Relaxed crystal structures

Cs2KGaF6 (Fm-3m), relaxed in r2SCAN:
{"group": "Fm-3m", "cell": {"a": 8.977}, "sites": [["Cs", "8c", 0.25, 0.25, 0.25], ["K", "4a", 0, 0, 0], ["Ga", "4b", 0.5, 0.5, 0.5], ["F", "24e", 0.2877, 0, 0]]}

Cs2KInF6 (Fm-3m), relaxed in r2SCAN:
{"group": "Fm-3m", "cell": {"a": 9.262}, "sites": [["Cs", "8c", 0.25, 0.25, 0.25], ["K", "4a", 0, 0, 0], ["In", "4b", 0.5, 0.5, 0.5], ["F", "24e", 0.2753, 0, 0]]}

Cs2RbInF6 (Fm-3m), relaxed in r2SCAN:
{"group": "Fm-3m", "cell": {"a": 9.464}, "sites": [["Cs", "8c", 0.25, 0.25, 0.25], ["Rb", "4a", 0, 0, 0], ["In", "4b", 0.5, 0.5, 0.5], ["F", "24e", 0.2804, 0, 0]]}
